Relaxed surfaces of Ca3Mn2Ir2O12 (P1)

Miller indices refer to the conventional cell with roughly a = 5.4 Å, b = 5.5 Å, c = 7.7 Å, alpha = 90.1°, beta = 90.1°, gamma = 91.0°. A slab's termination, or an adsorbate's site, needn't be the most stable one. Unless it was free, the lattice is the bulk crystal's, which may come from another functional.

A (01-1) slab (9 Ca, 6 Ir, 6 Mn and 36 O atoms, net moment 6.1 μB), relaxed in r2SCAN with the first 21 atoms held:
57
Lattice="5.2536 0 0 0.0658 9.2105 0 0 0 28.0272" pbc="T T F"
Mn 2.704 7.788 11.782
Mn 5.269 3.251 11.878
O 1.527 2.243 12.52
Ca 0.049 0.277 12.724
O 0.51 4.749 12.856
O 3.749 6.626 12.895
O 1.135 7.417 12.895
O 3.039 0.048 13.027
O 4.275 2.471 13.295
Ir 2.635 1.719 14.032
Ir 5.279 6.208 13.992
O 1.049 0.778 14.752
Ca 2.59 7.938 14.892
O 2.195 3.315 14.979
O 4.246 5.104 15.232
O 1.545 5.911 15.193
O 4.844 7.762 15.167
Ca 5.204 3.025 15.323
O 3.702 1.022 15.513
Mn 2.641 4.689 16.149
Mn 5.206 0.152 16.246
O 1.925 5.127 7.895
Ca 0.318 3.438 8.196
O 0.51 8.14 8.298
Mn 0.94 6.493 8.519
O 3.659 0.529 8.728
O 1.004 1.417 8.675
O 3.408 3.159 8.7
O 4.605 5.586 8.886
Ir 5.195 0.218 9.589
Ir 2.926 4.723 9.566
O 1.263 3.884 10.243
O 2.152 6.472 10.251
Ca 2.548 1.78 10.418
O 1.597 8.972 10.847
O 4.788 1.672 10.9
O 4.288 8.185 10.871
Ca 5.263 6.139 11.125
O 3.839 4.245 11.177
O 1.497 8.352 16.837
Ca 5.288 6.413 17.122
O 0.729 1.677 17.241
O 1.028 4.365 17.226
O 3.492 3.254 17.321
O 3.055 6.079 17.425
O 4.259 8.736 17.644
Mn 2.524 1.775 18.325
Ir 5.183 3.149 18.393
Ir 2.576 7.829 18.363
O 1.032 6.962 19.139
O 2.005 0.279 19.242
O 4.079 1.819 19.293
O 1.605 2.848 19.434
Ca 2.386 5.058 19.376
O 4.719 4.529 19.496
Ca 5.154 8.915 19.702
O 3.557 7.271 19.829

A (001) slab (12 Ca, 8 Ir, 8 Mn and 48 O atoms, net moment 8 μB), relaxed in r2SCAN with the first 30 atoms held:
76
Lattice="5.2536 0 0 -0.1264 10.7108 0 0 0 30.1023" pbc="T T F"
O 1.54 3.531 12.78
O 1.477 8.887 12.78
O 1.13 0.785 12.882
O 1.067 6.141 12.882
Ir 0.02 2.38 13.233
Mn 2.636 5.019 13.224
Ir -0.043 7.736 13.233
Mn 2.573 10.374 13.224
O 4.24 4.03 13.416
O 4.177 9.386 13.416
O 3.744 1.244 13.527
O 3.681 6.599 13.527
O 2.19 4.859 15.022
O 2.127 10.214 15.022
O 0.504 2.298 15.08
Ca -0.055 5.308 15.059
O 0.441 7.653 15.08
Ca -0.118 10.663 15.059
O 3.76 1.266 16.583
O 3.697 6.621 16.583
O 4.27 3.974 16.685
O 4.207 9.329 16.685
Mn 0.01 2.367 16.868
Ir 2.63 5.01 16.871
Mn -0.053 7.722 16.868
Ir 2.567 10.366 16.871
O 1.107 0.786 17.222
O 1.044 6.142 17.222
O 1.522 3.474 17.318
O 1.459 8.83 17.318
O 2.26 4.914 7.45
O 2.139 10.299 7.549
Ca -0.011 5.266 7.667
O 3.792 6.605 8.883
O 3.746 1.282 9.117
O 4.275 3.918 9.084
O 4.134 9.296 9.177
Ir 2.636 4.997 9.255
Ir 2.554 10.382 9.271
Mn 5.159 7.791 9.427
Mn 5.224 2.267 9.471
O 1.023 6.166 9.526
O 1.135 0.836 9.748
O 1.503 3.455 9.674
O 1.432 8.829 9.739
O 3.002 5.186 11.231
Ca 2.553 2.081 11.276
Ca 0.05 4.826 11.251
Ca 2.496 7.486 11.275
O 4.743 7.751 11.347
Ca -0.03 10.157 11.266
O 4.789 2.499 11.357
O 2.951 10.502 11.35
O 3.016 10.579 18.727
Ca 2.589 2.162 18.836
O 4.873 2.42 18.837
O 3.024 5.129 18.765
Ca 2.526 7.435 18.849
O 4.816 7.686 18.795
Ca -0.002 10.092 18.803
Ca 0.058 4.787 18.872
O 1.456 8.882 20.357
O 1.106 0.702 20.493
O 1.553 3.467 20.458
O 1.086 6.123 20.534
Mn 2.58 10.362 20.571
Mn 2.658 4.987 20.776
Ir -0.052 7.642 20.839
Ir -0.003 2.372 20.875
O 4.085 9.305 20.871
O 4.207 3.957 21.017
O 3.644 6.601 21.038
O 3.71 1.116 21.139
Ca -0.042 10.463 22.344
O 0.371 2.074 22.626
O 0.286 8.023 22.581

A (1-10) slab (9 Ca, 6 Ir, 6 Mn and 36 O atoms, net moment 6.6 μB), relaxed in r2SCAN with the first 19 atoms held:
57
Lattice="7.4579 0 0 -0.0204 7.512 0 0 0 25.0611" pbc="T T F"
Ca 3.648 0.009 11.283
O 2.044 1.635 11.54
O 5.012 2.172 11.487
O 5.007 5.344 11.513
O 2.044 5.879 11.487
Ca 6.973 3.764 11.637
Ca 3.336 3.755 11.714
O 1.317 3.751 13.028
O 7.202 1.537 13.059
O 7.155 5.993 13.069
O 4.868 7.488 13.207
Mn 1.582 1.823 13.372
Ir 5.303 1.825 13.414
Ir 1.578 5.7 13.377
Mn 5.293 5.69 13.42
O 5.69 3.77 13.597
O 3.429 2.274 13.686
O 3.462 5.248 13.669
O 1.876 0.036 13.779
O 5.724 5.682 7.699
O 5.79 1.785 7.76
O 1.408 2.169 7.755
O 1.355 5.36 7.809
Ca 7.162 7.492 7.777
Ca 3.217 3.839 7.909
Ca 7.113 3.742 7.984
O 3.523 1.496 9.298
O 5.014 3.733 9.299
O 3.475 5.986 9.296
Mn 5.375 1.838 9.498
O 1.175 7.489 9.463
Ir 1.627 1.828 9.621
Mn 1.593 5.669 9.583
Ir 5.354 5.67 9.571
O 5.733 0.026 9.826
O 2.031 3.768 9.839
O 7.217 2.293 9.903
O 7.233 5.219 9.896
Ca 7.35 0.027 15.111
O 5.701 1.619 15.281
O 1.186 2.215 15.313
O 1.187 5.337 15.258
O 5.718 5.911 15.307
Ca 3.136 3.794 15.478
Ca 6.934 3.79 15.574
O 4.979 3.783 16.797
O 1.136 0.016 17.124
O 3.301 1.733 17.134
Mn 5.162 1.833 17.127
Ir 5.174 5.778 17.142
Ir 1.418 1.928 17.206
Mn 1.415 5.7 17.206
O 3.304 5.865 17.169
O 7.032 2.175 17.547
O 1.702 3.822 17.463
O 7.014 5.41 17.514
O 5.369 0.071 17.634

A (011) slab (9 Ca, 6 Ir, 6 Mn and 36 O atoms, net moment 6 μB), relaxed in r2SCAN with the first 21 atoms held:
57
Lattice="5.2536 0 0 -0.0606 9.2405 0 0 0 28.0473" pbc="T T F"
Mn 5.14 6.159 11.83
Mn 2.573 1.426 11.864
O 1.003 2.357 12.577
Ca 2.459 4.415 12.736
O 2.066 9.111 12.781
O 4.712 4.618 12.992
O 1.398 6.438 12.993
O 4.146 7.244 13.03
Ca 5.136 0.102 13.167
O 3.617 2.1 13.325
Ir 2.506 7.697 13.981
Ir 5.147 3.001 14.078
O 1.414 4.039 14.75
Ca 5.174 5.99 14.918
O 0.378 1.451 15.087
O 0.92 8.07 15.105
O 3.573 8.869 15.123
O 2.91 6.202 15.233
O 4.114 3.812 15.526
Mn 5.137 0.038 16.184
Mn 2.509 4.545 16.217
Ca 2.521 1.162 8.337
O 2.088 5.942 8.464
O 1.207 8.364 8.454
O 4.776 1.342 8.621
O 1.559 3.219 8.622
O 4.102 4.147 8.701
Ca 5.045 6.179 8.672
O 3.77 8.133 8.813
Ir 2.524 4.473 9.585
Mn 2.319 7.439 9.691
Ir 5.171 9.144 9.726
O 1.577 0.904 10.364
Ca -0.015 2.827 10.411
O 3.493 6.05 10.632
O 0.888 4.933 10.714
O 0.583 7.5 10.67
O 3.01 3.109 10.931
O 4.173 0.69 11.19
O 0.985 5.424 16.922
Ca 2.388 7.497 17.133
O 2.147 2.995 17.183
Ca 5.159 3.212 17.314
O 4.634 7.705 17.301
O 1.387 0.29 17.402
O 4.187 1.138 17.487
O 3.601 5.149 17.616
Ir 2.517 1.54 18.424
Ir 5.085 6.149 18.451
O 1.269 7.129 19.081
Ca 5.124 8.982 19.282
O 0.391 4.6 19.511
O 2.897 0.212 19.616
O 0.835 1.899 19.579
O 3.468 2.783 19.667
O 4.039 6.844 19.748
Mn 5.042 3.149 20.162
